Relaxed structures from a DFT study of Al at the Σ5 (210)[001] symmetric tilt grain boundary in bcc Mo

They can include metastable forms and reference structures, such as a clean host or a free molecule. Learned potentials proposed many of the starting structures, and made any amorphous part.

A periodic cell (Mo146), relaxed in r2SCAN with the first 21 atoms held:
146
Lattice="12.6031 0 0 0 7.0453 0 0 0 26.1918" pbc="T T T"
Mo 9.452 1.679 0
Mo 4.401 1.765 0.131
Mo 6.965 1.769 0.29
Mo 2.405 4.184 1.033
Mo 5.536 4.225 1.046
Mo 8.645 4.182 1.039
Mo 11.814 4.15 1.012
Mo 0.781 6.439 1.406
Mo 10.29 6.401 1.434
Mo 7.126 6.347 1.508
Mo 3.927 6.376 1.476
Mo 11.779 6.347 24.684
Mo 2.375 6.376 24.716
Mo 5.52 6.439 24.786
Mo 8.614 6.401 24.758
Mo 0.765 4.225 25.146
Mo 3.897 4.184 25.158
Mo 7.091 4.15 25.18
Mo 10.26 4.182 25.152
Mo 11.94 1.769 25.902
Mo 1.901 1.765 26.061
Mo 11.821 1.42 2.277
Mo 2.432 1.409 2.369
Mo 5.534 1.388 2.484
Mo 8.664 1.394 2.453
Mo 0.816 3.527 3.028
Mo 10.244 3.527 3.042
Mo 3.979 3.536 3.071
Mo 7.098 3.529 3.091
Mo 2.384 5.665 3.699
Mo 5.534 5.657 3.745
Mo 8.686 5.655 3.725
Mo 11.839 5.667 3.662
Mo 0.806 0.695 4.402
Mo 3.953 0.698 4.449
Mo 10.269 0.691 4.424
Mo 7.109 0.697 4.468
Mo 2.382 2.834 5.138
Mo 11.834 2.832 5.11
Mo 5.532 2.839 5.198
Mo 8.683 2.833 5.173
Mo 0.809 4.937 5.812
Mo 3.959 4.944 5.848
Mo 10.26 4.935 5.824
Mo 7.109 4.944 5.864
Mo 2.384 0.003 6.535
Mo 11.835 0.001 6.508
Mo 5.533 0.003 6.588
Mo 8.686 0.001 6.563
Mo 0.806 2.106 7.233
Mo 10.259 2.105 7.25
Mo 3.955 2.113 7.271
Mo 7.107 2.113 7.285
Mo 2.384 4.215 7.925
Mo 11.836 4.212 7.899
Mo 5.536 4.218 7.988
Mo 8.687 4.215 7.957
Mo 0.807 6.353 8.63
Mo 10.255 6.352 8.647
Mo 3.966 6.357 8.674
Mo 7.107 6.355 8.693
Mo 2.383 1.392 9.374
Mo 5.534 1.381 9.434
Mo 8.682 1.387 9.399
Mo 11.832 1.393 9.352
Mo 0.791 3.52 10.006
Mo 10.276 3.514 10.026
Mo 3.94 3.521 10.053
Mo 7.114 3.523 10.068
Mo 2.361 5.653 10.646
Mo 11.836 5.663 10.613
Mo 8.733 5.643 10.72
Mo 5.524 5.627 10.822
Mo 0.825 0.701 11.594
Mo 10.226 0.675 11.623
Mo 3.989 0.645 11.665
Mo 7.08 0.612 11.692
Mo 11.836 2.824 12.051
Mo 2.341 2.871 12.057
Mo 5.511 2.899 12.083
Mo 8.707 2.868 12.064
Mo 0.647 5.284 12.813
Mo 10.681 5.283 12.956
Mo 3.136 5.372 13.101
Mo 8.187 5.295 13.217
Mo 5.627 5.28 13.387
Mo 7.067 2.828 14.141
Mo 0.792 2.901 14.108
Mo 3.958 2.867 14.134
Mo 10.199 2.866 14.13
Mo 11.82 0.608 14.502
Mo 2.311 0.65 14.528
Mo 5.479 0.702 14.6
Mo 8.678 0.671 14.566
Mo 0.785 5.63 15.377
Mo 10.172 5.639 15.461
Mo 3.939 5.656 15.55
Mo 7.069 5.661 15.578
Mo 2.36 3.522 16.139
Mo 11.789 3.522 16.124
Mo 5.505 3.52 16.186
Mo 8.624 3.513 16.165
Mo 0.764 1.383 16.759
Mo 3.917 1.394 16.82
Mo 7.069 1.392 16.838
Mo 10.22 1.384 16.794
Mo 2.334 6.359 17.519
Mo 8.65 6.352 17.543
Mo 11.797 6.354 17.498
Mo 5.494 6.352 17.563
Mo 0.769 4.218 18.206
Mo 10.221 4.216 18.232
Mo 3.921 4.216 18.268
Mo 7.071 4.21 18.293
Mo 2.343 2.114 18.92
Mo 8.643 2.106 18.942
Mo 11.794 2.112 18.907
Mo 5.494 2.105 18.959
Mo 0.768 0.003 19.604
Mo 10.219 0.001 19.629
Mo 3.917 0.003 19.659
Mo 7.07 0.001 19.683
Mo 2.344 4.944 20.345
Mo 11.796 4.943 20.327
Mo 5.496 4.936 20.381
Mo 8.647 4.937 20.366
Mo 0.766 2.837 20.994
Mo 10.219 2.834 21.019
Mo 3.916 2.834 21.053
Mo 7.067 2.831 21.083
Mo 2.349 0.698 21.743
Mo 11.796 0.696 21.724
Mo 5.495 0.694 21.788
Mo 8.636 0.693 21.768
Mo 0.77 5.656 22.447
Mo 3.92 5.664 22.494
Mo 7.068 5.668 22.529
Mo 10.22 5.657 22.468
Mo 2.326 3.535 23.122
Mo 8.663 3.529 23.148
Mo 11.811 3.529 23.101
Mo 5.489 3.526 23.164
Mo 0.766 1.386 23.709
Mo 10.239 1.396 23.739
Mo 3.869 1.407 23.821
Mo 7.08 1.422 23.917

A periodic cell (AlMo145), relaxed in r2SCAN with the first 21 atoms held:
146
Lattice="12.6031 0 0 0 7.0453 0 0 0 26.1918" pbc="T T T"
Mo 9.452 1.679 0
Mo 4.401 1.765 0.131
Mo 6.965 1.769 0.29
Mo 2.405 4.184 1.033
Mo 5.536 4.225 1.046
Mo 8.645 4.182 1.039
Mo 11.814 4.15 1.012
Mo 0.781 6.439 1.406
Mo 10.29 6.401 1.434
Mo 7.126 6.347 1.508
Mo 3.927 6.376 1.476
Mo 11.779 6.347 24.684
Mo 2.375 6.376 24.716
Mo 5.52 6.439 24.786
Mo 8.614 6.401 24.758
Mo 0.765 4.225 25.146
Mo 3.897 4.184 25.158
Mo 7.091 4.15 25.18
Mo 10.26 4.182 25.152
Mo 11.94 1.769 25.902
Mo 1.901 1.765 26.061
Mo 11.82 1.421 2.283
Mo 2.431 1.407 2.371
Mo 5.532 1.392 2.492
Mo 8.66 1.393 2.454
Mo 0.813 3.524 3.028
Mo 10.244 3.524 3.042
Mo 3.976 3.538 3.07
Mo 7.095 3.53 3.088
Mo 2.377 5.664 3.712
Mo 5.53 5.656 3.743
Mo 8.685 5.655 3.734
Mo 11.836 5.664 3.664
Mo 0.801 0.693 4.406
Mo 3.948 0.695 4.446
Mo 10.267 0.688 4.423
Mo 7.105 0.694 4.463
Mo 2.374 2.828 5.146
Mo 11.831 2.836 5.129
Mo 5.527 2.843 5.204
Mo 8.683 2.827 5.175
Mo 0.804 4.93 5.809
Mo 10.258 4.929 5.819
Mo 3.953 4.94 5.85
Mo 7.104 4.94 5.863
Mo 2.377 0.004 6.545
Mo 11.832 0 6.507
Mo 8.68 0.001 6.565
Mo 5.526 7.044 6.589
Mo 0.8 2.105 7.23
Mo 10.257 2.102 7.242
Mo 3.948 2.107 7.277
Mo 7.104 2.107 7.288
Mo 2.384 4.21 7.93
Mo 8.674 4.21 7.948
Mo 5.529 4.221 7.995
Mo 11.83 4.22 7.958
Mo 0.824 6.356 8.599
Mo 10.228 6.355 8.609
Mo 3.963 6.345 8.682
Mo 7.092 6.346 8.692
Mo 11.828 1.333 9.397
Mo 2.374 1.398 9.382
Mo 5.525 1.379 9.434
Mo 8.675 1.397 9.396
Mo 0.792 3.503 9.997
Mo 10.256 3.496 10.008
Mo 3.935 3.517 10.06
Mo 7.109 3.519 10.072
Al 11.822 5.681 10.578
Mo 2.315 5.648 10.659
Mo 8.746 5.646 10.687
Mo 5.52 5.624 10.833
Mo 0.839 0.702 11.628
Mo 10.203 0.69 11.645
Mo 3.981 0.63 11.669
Mo 7.066 0.618 11.685
Mo 11.827 2.857 12.043
Mo 2.33 2.869 12.057
Mo 5.514 2.887 12.085
Mo 8.711 2.863 12.064
Mo 0.562 5.293 12.834
Mo 10.572 5.288 12.89
Mo 3.038 5.367 13.138
Mo 8.094 5.328 13.178
Mo 5.553 5.27 13.392
Mo 7.07 2.837 14.139
Mo 0.798 2.922 14.107
Mo 3.953 2.856 14.133
Mo 10.216 2.904 14.119
Mo 11.814 0.633 14.505
Mo 2.319 0.665 14.535
Mo 5.497 0.7 14.597
Mo 8.687 0.669 14.553
Mo 0.802 5.646 15.385
Mo 10.189 5.645 15.421
Mo 3.941 5.66 15.558
Mo 7.072 5.661 15.569
Mo 2.369 3.523 16.147
Mo 11.8 3.531 16.125
Mo 5.506 3.52 16.184
Mo 8.633 3.517 16.16
Mo 0.771 1.39 16.762
Mo 3.926 1.396 16.822
Mo 7.075 1.393 16.834
Mo 10.226 1.387 16.78
Mo 2.342 6.362 17.521
Mo 8.657 6.357 17.536
Mo 11.801 6.362 17.502
Mo 5.502 6.354 17.562
Mo 0.774 4.226 18.207
Mo 10.226 4.225 18.221
Mo 3.929 4.219 18.273
Mo 7.077 4.215 18.288
Mo 2.348 2.116 18.922
Mo 8.649 2.111 18.936
Mo 11.798 2.118 18.905
Mo 5.5 2.107 18.957
Mo 0.771 0.007 19.605
Mo 10.222 0.005 19.62
Mo 3.923 0.006 19.66
Mo 7.077 0.004 19.679
Mo 2.348 4.947 20.347
Mo 11.799 4.947 20.326
Mo 5.501 4.939 20.38
Mo 8.651 4.941 20.363
Mo 0.769 2.84 20.994
Mo 10.221 2.838 21.013
Mo 3.921 2.836 21.054
Mo 7.072 2.833 21.08
Mo 2.352 0.7 21.744
Mo 11.797 0.7 21.722
Mo 5.5 0.697 21.789
Mo 8.639 0.696 21.765
Mo 0.771 5.659 22.447
Mo 3.924 5.666 22.494
Mo 7.072 5.671 22.526
Mo 10.222 5.66 22.465
Mo 2.328 3.537 23.123
Mo 8.664 3.532 23.146
Mo 11.812 3.532 23.1
Mo 5.491 3.529 23.165
Mo 0.766 1.388 23.709
Mo 10.241 1.398 23.737
Mo 3.87 1.409 23.821
Mo 7.082 1.423 23.917

A periodic cell (AlMo145), relaxed in r2SCAN with the first 21 atoms held:
146
Lattice="12.6031 0 0 0 7.0453 0 0 0 26.1918" pbc="T T T"
Mo 9.452 1.679 0
Mo 4.401 1.765 0.131
Mo 6.965 1.769 0.29
Mo 2.405 4.184 1.033
Mo 5.536 4.225 1.046
Mo 8.645 4.182 1.039
Mo 11.814 4.15 1.012
Mo 0.781 6.439 1.406
Mo 10.29 6.401 1.434
Mo 7.126 6.347 1.508
Mo 3.927 6.376 1.476
Mo 11.779 6.347 24.684
Mo 2.375 6.376 24.716
Mo 5.52 6.439 24.786
Mo 8.614 6.401 24.758
Mo 0.765 4.225 25.146
Mo 3.897 4.184 25.158
Mo 7.091 4.15 25.18
Mo 10.26 4.182 25.152
Mo 11.94 1.769 25.902
Mo 1.901 1.765 26.061
Mo 11.823 1.419 2.274
Mo 2.43 1.406 2.365
Mo 5.534 1.388 2.485
Mo 8.664 1.394 2.453
Mo 0.815 3.528 3.03
Mo 10.244 3.527 3.042
Mo 3.978 3.535 3.069
Mo 7.097 3.531 3.092
Mo 2.384 5.665 3.699
Mo 5.534 5.657 3.742
Mo 8.686 5.656 3.722
Mo 11.839 5.668 3.662
Mo 0.805 0.695 4.401
Mo 10.268 0.693 4.427
Mo 3.953 0.7 4.455
Mo 7.109 0.697 4.465
Mo 2.381 2.834 5.133
Mo 11.833 2.832 5.106
Mo 5.532 2.838 5.198
Mo 8.682 2.834 5.172
Mo 0.809 4.941 5.812
Mo 3.96 4.942 5.846
Mo 10.259 4.935 5.821
Mo 7.11 4.95 5.866
Mo 2.384 0.004 6.534
Mo 11.836 0.002 6.506
Mo 5.532 0.003 6.581
Mo 8.688 0.003 6.558
Mo 0.807 2.108 7.227
Mo 3.957 2.116 7.277
Mo 7.107 2.119 7.274
Mo 10.258 2.11 7.251
Mo 2.386 4.216 7.925
Mo 8.686 4.217 7.946
Mo 11.836 4.213 7.898
Mo 5.535 4.22 7.978
Mo 0.808 6.359 8.63
Mo 10.261 6.356 8.636
Mo 3.966 6.359 8.669
Mo 7.107 6.373 8.703
Mo 2.379 1.387 9.38
Mo 5.525 1.385 9.436
Mo 8.692 1.393 9.404
Mo 11.838 1.389 9.357
Mo 0.792 3.522 10.003
Mo 3.938 3.53 10.05
Mo 10.279 3.523 10.02
Mo 7.112 3.521 10.054
Mo 2.361 5.655 10.645
Mo 11.836 5.667 10.616
Mo 8.756 5.633 10.685
Mo 5.495 5.604 10.793
Mo 0.822 0.708 11.588
Mo 10.164 0.679 11.627
Mo 4.054 0.649 11.668
Al 7.087 0.633 11.863
Mo 11.833 2.824 12.044
Mo 2.342 2.861 12.052
Mo 8.713 2.939 12.078
Mo 5.5 2.957 12.092
Mo 0.659 5.267 12.799
Mo 10.707 5.279 12.961
Mo 3.134 5.344 13.097
Mo 8.213 5.312 13.181
Mo 5.62 5.286 13.38
Mo 7.073 2.832 14.142
Mo 0.791 2.889 14.108
Mo 3.962 2.868 14.141
Mo 10.2 2.873 14.136
Mo 2.304 0.64 14.529
Mo 11.829 0.606 14.495
Mo 8.695 0.687 14.626
Mo 5.45 0.715 14.654
Mo 0.783 5.626 15.365
Mo 10.175 5.641 15.466
Mo 3.936 5.659 15.55
Mo 7.07 5.681 15.565
Mo 2.36 3.522 16.138
Mo 11.789 3.521 16.125
Mo 5.508 3.535 16.188
Mo 8.622 3.528 16.17
Mo 0.764 1.379 16.758
Mo 3.922 1.398 16.822
Mo 10.216 1.387 16.793
Mo 7.069 1.402 16.851
Mo 2.334 6.357 17.521
Mo 11.797 6.354 17.498
Mo 5.497 6.354 17.568
Mo 8.648 6.352 17.552
Mo 0.769 4.217 18.208
Mo 10.222 4.217 18.236
Mo 3.921 4.218 18.27
Mo 7.071 4.219 18.294
Mo 2.342 2.116 18.923
Mo 8.645 2.11 18.945
Mo 11.795 2.112 18.91
Mo 5.494 2.11 18.962
Mo 0.768 0.003 19.605
Mo 10.219 0.002 19.628
Mo 3.917 0.006 19.66
Mo 7.07 0.004 19.687
Mo 2.345 4.946 20.347
Mo 11.798 4.944 20.328
Mo 5.497 4.939 20.384
Mo 8.648 4.938 20.37
Mo 0.767 2.837 20.994
Mo 10.22 2.834 21.021
Mo 3.916 2.835 21.055
Mo 7.068 2.834 21.086
Mo 2.349 0.699 21.744
Mo 11.796 0.696 21.725
Mo 5.496 0.696 21.79
Mo 8.636 0.694 21.771
Mo 0.77 5.656 22.447
Mo 3.921 5.666 22.495
Mo 7.068 5.67 22.532
Mo 10.22 5.658 22.468
Mo 2.326 3.537 23.123
Mo 8.663 3.53 23.149
Mo 11.811 3.53 23.101
Mo 5.489 3.527 23.165
Mo 0.765 1.388 23.708
Mo 10.24 1.397 23.74
Mo 3.868 1.409 23.822
Mo 7.08 1.422 23.918

A periodic cell (Mo146), relaxed in r2SCAN with the first 21 atoms held:
146
Lattice="12.6031 0 0 0 7.0453 0 0 0 26.1918" pbc="T T T"
Mo 9.452 1.679 0
Mo 4.401 1.765 0.131
Mo 6.965 1.769 0.29
Mo 2.405 4.184 1.033
Mo 5.536 4.225 1.046
Mo 8.645 4.182 1.039
Mo 11.814 4.15 1.012
Mo 0.781 6.439 1.406
Mo 10.29 6.401 1.434
Mo 7.126 6.347 1.508
Mo 3.927 6.376 1.476
Mo 11.779 6.347 24.684
Mo 2.375 6.376 24.716
Mo 5.52 6.439 24.786
Mo 8.614 6.401 24.758
Mo 0.765 4.225 25.146
Mo 3.897 4.184 25.158
Mo 7.091 4.15 25.18
Mo 10.26 4.182 25.152
Mo 11.94 1.769 25.902
Mo 1.901 1.765 26.061
Mo 11.821 1.42 2.277
Mo 2.432 1.409 2.369
Mo 5.535 1.387 2.484
Mo 8.664 1.393 2.453
Mo 0.816 3.526 3.028
Mo 10.245 3.527 3.042
Mo 3.979 3.536 3.07
Mo 7.098 3.529 3.091
Mo 2.384 5.665 3.698
Mo 5.535 5.657 3.745
Mo 8.686 5.655 3.725
Mo 11.839 5.667 3.662
Mo 0.806 0.695 4.402
Mo 3.953 0.698 4.449
Mo 10.269 0.691 4.424
Mo 7.109 0.697 4.468
Mo 2.382 2.834 5.137
Mo 11.835 2.832 5.11
Mo 5.533 2.838 5.198
Mo 8.683 2.833 5.173
Mo 0.809 4.937 5.812
Mo 3.96 4.944 5.848
Mo 10.261 4.935 5.824
Mo 7.11 4.944 5.864
Mo 2.385 0.003 6.534
Mo 11.835 0.001 6.508
Mo 5.534 0.003 6.588
Mo 8.686 0.001 6.563
Mo 0.807 2.106 7.232
Mo 10.26 2.105 7.25
Mo 3.956 2.112 7.271
Mo 7.108 2.113 7.286
Mo 2.385 4.215 7.924
Mo 11.837 4.213 7.899
Mo 5.536 4.218 7.988
Mo 8.687 4.215 7.957
Mo 0.808 6.353 8.629
Mo 10.255 6.352 8.648
Mo 3.967 6.357 8.673
Mo 7.107 6.355 8.693
Mo 2.383 1.392 9.373
Mo 5.535 1.381 9.434
Mo 8.683 1.386 9.399
Mo 11.833 1.393 9.352
Mo 0.792 3.52 10.006
Mo 10.277 3.514 10.027
Mo 3.94 3.521 10.053
Mo 7.115 3.523 10.069
Mo 2.363 5.653 10.644
Mo 11.837 5.663 10.614
Mo 8.734 5.642 10.722
Mo 5.523 5.627 10.822
Mo 0.825 0.701 11.593
Mo 10.227 0.675 11.624
Mo 3.99 0.647 11.665
Mo 7.081 0.61 11.691
Mo 11.838 2.825 12.051
Mo 2.342 2.87 12.056
Mo 5.512 2.898 12.083
Mo 8.707 2.867 12.064
Mo 0.658 5.282 12.809
Mo 10.694 5.284 12.962
Mo 3.148 5.372 13.097
Mo 8.198 5.292 13.221
Mo 5.636 5.279 13.386
Mo 7.069 2.825 14.141
Mo 0.792 2.901 14.108
Mo 3.959 2.867 14.133
Mo 10.199 2.865 14.131
Mo 2.311 0.647 14.528
Mo 11.821 0.606 14.501
Mo 5.478 0.7 14.599
Mo 8.679 0.67 14.567
Mo 0.784 5.628 15.374
Mo 10.173 5.638 15.464
Mo 3.94 5.654 15.549
Mo 7.07 5.66 15.579
Mo 2.36 3.521 16.138
Mo 11.789 3.521 16.124
Mo 5.506 3.518 16.185
Mo 8.625 3.511 16.166
Mo 0.765 1.381 16.758
Mo 3.918 1.392 16.819
Mo 7.069 1.391 16.839
Mo 10.22 1.382 16.794
Mo 2.335 6.357 17.519
Mo 8.651 6.35 17.544
Mo 11.798 6.353 17.498
Mo 5.495 6.351 17.563
Mo 0.77 4.216 18.206
Mo 10.222 4.214 18.233
Mo 3.921 4.215 18.268
Mo 7.071 4.209 18.293
Mo 2.344 2.113 18.919
Mo 8.644 2.104 18.943
Mo 11.794 2.111 18.907
Mo 5.494 2.104 18.959
Mo 0.769 0.002 19.604
Mo 10.219 0 19.629
Mo 3.918 0.003 19.658
Mo 7.07 0 19.683
Mo 2.344 4.943 20.345
Mo 11.797 4.943 20.327
Mo 5.496 4.935 20.381
Mo 8.647 4.936 20.366
Mo 0.767 2.836 20.994
Mo 10.219 2.833 21.019
Mo 3.916 2.833 21.053
Mo 7.067 2.83 21.083
Mo 2.349 0.697 21.743
Mo 11.796 0.696 21.724
Mo 5.496 0.694 21.788
Mo 8.636 0.692 21.768
Mo 0.77 5.656 22.447
Mo 3.92 5.663 22.493
Mo 7.068 5.668 22.529
Mo 10.22 5.657 22.468
Mo 2.326 3.535 23.122
Mo 8.663 3.528 23.148
Mo 11.811 3.529 23.101
Mo 5.489 3.525 23.164
Mo 0.766 1.386 23.709
Mo 10.24 1.396 23.739
Mo 3.869 1.407 23.821
Mo 7.08 1.421 23.917

A slab (AlMo145), relaxed in r2SCAN with the first 21 atoms held:
146
Lattice="12.6031 0 0 0 7.0453 0 0 0 38.36" pbc="T T F"
Mo 2.376 6.385 17.696
Mo 5.518 6.445 17.735
Mo 8.611 6.407 17.716
Mo 11.773 6.369 17.674
Mo 0.765 4.234 18.107
Mo 3.894 4.19 18.112
Mo 7.087 4.167 18.13
Mo 10.257 4.192 18.113
Mo 11.947 1.785 18.876
Mo 1.913 1.766 19.008
Mo 9.458 1.677 19.153
Mo 4.397 1.759 19.28
Mo 6.964 1.787 19.431
Mo 2.398 4.194 20.187
Mo 5.528 4.236 20.19
Mo 8.638 4.195 20.188
Mo 11.805 4.174 20.171
Mo 0.776 6.447 20.563
Mo 3.915 6.391 20.597
Mo 7.118 6.372 20.633
Mo 10.282 6.41 20.575
Mo 5.481 4.863 6.501
Mo 8.65 4.862 6.497
Mo 0.768 2.693 7.139
Mo 3.972 2.866 7.113
Mo 7.067 2.871 7.06
Mo 10.162 2.868 7.109
Mo 2.328 0.793 7.703
Mo 5.486 0.787 7.721
Mo 8.65 0.786 7.717
Mo 11.809 0.794 7.7
Mo 7.067 5.639 8.32
Mo 3.933 5.658 8.335
Mo 10.203 5.659 8.33
Mo 0.767 5.75 8.42
Mo 2.341 3.553 9.048
Mo 11.796 3.555 9.044
Mo 5.493 3.531 9.12
Mo 8.642 3.53 9.116
Mo 0.767 1.428 9.794
Mo 3.904 1.417 9.778
Mo 7.067 1.399 9.782
Mo 10.232 1.417 9.771
Mo 2.331 6.35 10.459
Mo 5.479 6.35 10.503
Mo 8.656 6.35 10.497
Mo 11.806 6.35 10.455
Mo 0.767 4.241 11.176
Mo 3.912 4.248 11.189
Mo 10.224 4.249 11.18
Mo 7.067 4.251 11.216
Mo 2.346 2.129 11.891
Mo 5.497 2.129 11.915
Mo 8.637 2.128 11.91
Mo 11.792 2.128 11.886
Mo 0.77 0.018 12.575
Mo 3.926 0.022 12.604
Mo 7.065 0.027 12.629
Mo 10.208 0.021 12.59
Mo 2.346 4.964 13.306
Mo 5.496 4.954 13.329
Mo 8.637 4.955 13.322
Mo 11.792 4.964 13.296
Mo 0.768 2.857 13.96
Mo 3.921 2.855 13.999
Mo 7.067 2.85 14.026
Mo 10.214 2.857 13.978
Mo 2.351 0.713 14.714
Mo 5.496 0.711 14.736
Mo 8.633 0.708 14.725
Mo 11.792 0.713 14.699
Mo 0.769 5.675 15.411
Mo 3.923 5.681 15.441
Mo 10.214 5.675 15.427
Mo 7.065 5.685 15.47
Mo 5.485 3.545 16.111
Mo 8.659 3.547 16.102
Mo 2.324 3.555 16.085
Mo 11.807 3.551 16.071
Mo 0.764 1.406 16.666
Mo 10.239 1.411 16.7
Mo 3.874 1.421 16.77
Mo 7.082 1.432 16.865
Mo 11.808 1.437 21.441
Mo 2.418 1.423 21.522
Mo 5.529 1.41 21.632
Mo 8.657 1.415 21.605
Mo 0.803 3.543 22.18
Mo 7.089 3.548 22.228
Mo 3.967 3.559 22.217
Mo 10.235 3.555 22.202
Mo 11.829 5.689 22.835
Mo 2.368 5.684 22.859
Mo 5.523 5.678 22.885
Mo 8.678 5.679 22.873
Mo 0.795 0.715 23.566
Mo 3.941 0.713 23.582
Mo 7.102 0.716 23.609
Mo 10.262 0.711 23.57
Mo 2.369 2.855 24.295
Mo 5.525 2.865 24.339
Mo 8.678 2.861 24.325
Mo 11.829 2.854 24.277
Mo 0.795 4.948 24.96
Mo 3.945 4.967 25
Mo 7.102 4.962 24.994
Mo 10.256 4.963 24.99
Mo 2.365 0.028 25.693
Mo 5.524 0.028 25.717
Mo 8.682 0.027 25.71
Mo 11.832 0.028 25.678
Mo 0.797 2.144 26.404
Mo 3.943 2.123 26.399
Mo 7.102 2.138 26.421
Mo 10.258 2.122 26.393
Mo 2.372 4.254 27.097
Mo 5.529 4.255 27.128
Mo 8.675 4.254 27.122
Mo 11.826 4.253 27.089
Mo 7.101 6.346 27.826
Mo 0.797 6.355 27.764
Mo 3.959 6.358 27.835
Mo 10.241 6.356 27.828
Mo 2.372 1.418 28.527
Mo 5.533 1.422 28.537
Mo 8.67 1.421 28.531
Mo 11.827 1.418 28.522
Mo 3.953 3.527 29.186
Mo 10.248 3.527 29.181
Mo 0.799 3.557 29.233
Mo 7.101 3.574 29.259
Mo 2.396 5.677 29.922
Mo 11.805 5.675 29.918
Mo 5.535 5.682 29.982
Mo 8.667 5.681 29.979
Mo 0.798 0.682 30.61
Mo 3.972 0.834 30.614
Mo 7.101 0.759 30.561
Mo 10.229 0.833 30.609
Mo 2.348 2.836 31.223
Mo 11.852 2.833 31.221
Mo 5.476 2.871 31.205
Mo 8.726 2.869 31.202
Mo 3.851 4.859 31.785
Mo 10.351 4.86 31.781
Al 0.797 4.96 31.959

A slab (AlMo145), relaxed in r2SCAN with the first 21 atoms held:
146
Lattice="12.6031 0 0 0 7.0453 0 0 0 38.36" pbc="T T F"
Mo 2.376 6.385 17.696
Mo 5.518 6.445 17.735
Mo 8.611 6.407 17.716
Mo 11.773 6.369 17.674
Mo 0.765 4.234 18.107
Mo 3.894 4.19 18.112
Mo 7.087 4.167 18.13
Mo 10.257 4.192 18.113
Mo 11.947 1.785 18.876
Mo 1.913 1.766 19.008
Mo 9.458 1.677 19.153
Mo 4.397 1.759 19.28
Mo 6.964 1.787 19.431
Mo 2.398 4.194 20.187
Mo 5.528 4.236 20.19
Mo 8.638 4.195 20.188
Mo 11.805 4.174 20.171
Mo 0.776 6.447 20.563
Mo 3.915 6.391 20.597
Mo 7.118 6.372 20.633
Mo 10.282 6.41 20.575
Mo 5.486 4.869 6.503
Mo 8.646 4.866 6.5
Al 0.768 2.795 7.073
Mo 3.95 2.881 7.123
Mo 7.067 2.855 7.054
Mo 10.184 2.883 7.12
Mo 5.497 0.794 7.704
Mo 8.638 0.794 7.7
Mo 2.369 0.707 7.756
Mo 11.768 0.708 7.753
Mo 7.067 5.633 8.331
Mo 3.937 5.683 8.33
Mo 10.2 5.684 8.325
Mo 0.767 5.698 8.405
Mo 5.497 3.511 9.111
Mo 8.638 3.511 9.107
Mo 2.36 3.581 9.086
Mo 11.776 3.583 9.082
Mo 0.767 1.448 9.727
Mo 3.897 1.404 9.778
Mo 7.067 1.404 9.777
Mo 10.238 1.405 9.771
Mo 2.327 6.349 10.474
Mo 5.476 6.344 10.501
Mo 8.658 6.344 10.495
Mo 11.81 6.349 10.47
Mo 0.767 4.245 11.186
Mo 3.911 4.252 11.188
Mo 7.067 4.251 11.222
Mo 10.225 4.253 11.179
Mo 2.346 2.127 11.892
Mo 5.497 2.125 11.915
Mo 8.637 2.124 11.91
Mo 11.792 2.126 11.886
Mo 0.77 0.027 12.562
Mo 3.925 0.02 12.604
Mo 7.065 0.034 12.626
Mo 10.209 0.019 12.591
Mo 2.345 4.96 13.307
Mo 5.497 4.952 13.335
Mo 8.636 4.954 13.328
Mo 11.794 4.96 13.297
Mo 7.066 2.849 14.027
Mo 0.768 2.857 13.96
Mo 3.921 2.855 13.993
Mo 10.214 2.857 13.972
Mo 2.351 0.711 14.715
Mo 5.497 0.71 14.739
Mo 8.631 0.707 14.727
Mo 11.792 0.71 14.7
Mo 0.769 5.677 15.409
Mo 3.924 5.68 15.442
Mo 10.213 5.674 15.428
Mo 7.065 5.682 15.464
Mo 5.487 3.542 16.117
Mo 8.659 3.544 16.108
Mo 2.324 3.556 16.085
Mo 11.808 3.552 16.071
Mo 0.764 1.407 16.666
Mo 10.242 1.412 16.698
Mo 3.873 1.422 16.768
Mo 7.083 1.428 16.861
Mo 11.807 1.435 21.444
Mo 2.417 1.423 21.523
Mo 5.528 1.409 21.632
Mo 8.655 1.414 21.605
Mo 0.802 3.542 22.18
Mo 7.088 3.549 22.225
Mo 3.968 3.557 22.211
Mo 10.234 3.552 22.194
Mo 11.829 5.687 22.835
Mo 2.368 5.683 22.859
Mo 5.521 5.677 22.887
Mo 8.68 5.678 22.876
Mo 0.795 0.711 23.564
Mo 3.939 0.712 23.581
Mo 7.102 0.714 23.603
Mo 10.263 0.71 23.568
Mo 2.37 2.856 24.296
Mo 5.522 2.863 24.34
Mo 8.68 2.859 24.326
Mo 11.829 2.854 24.278
Mo 0.795 4.947 24.959
Mo 3.942 4.963 24.991
Mo 7.102 4.962 24.992
Mo 10.258 4.958 24.98
Mo 2.364 0.029 25.694
Mo 5.522 0.026 25.721
Mo 8.683 0.024 25.714
Mo 11.832 0.029 25.68
Mo 0.797 2.134 26.386
Mo 3.942 2.123 26.4
Mo 7.102 2.132 26.416
Mo 10.257 2.123 26.394
Mo 2.372 4.254 27.099
Mo 5.53 4.254 27.124
Mo 8.672 4.253 27.118
Mo 11.826 4.252 27.091
Mo 0.797 6.347 27.771
Mo 7.101 6.345 27.823
Mo 10.242 6.35 27.821
Mo 3.958 6.351 27.828
Mo 2.376 1.408 28.536
Mo 5.536 1.425 28.534
Mo 8.666 1.424 28.529
Mo 11.823 1.407 28.53
Mo 0.798 3.532 29.182
Mo 3.951 3.526 29.197
Mo 10.249 3.526 29.192
Mo 7.1 3.569 29.245
Mo 2.379 5.655 29.971
Mo 5.527 5.699 29.957
Mo 8.674 5.698 29.952
Mo 11.821 5.654 29.967
Mo 0.798 0.77 30.571
Mo 3.968 0.804 30.609
Mo 7.1 0.766 30.574
Mo 10.232 0.803 30.604
Mo 5.474 2.873 31.191
Mo 8.727 2.872 31.189
Mo 2.352 2.884 31.271
Mo 11.847 2.881 31.268
Mo 3.909 4.892 31.8
Mo 10.291 4.894 31.796
Mo 0.796 4.775 31.853
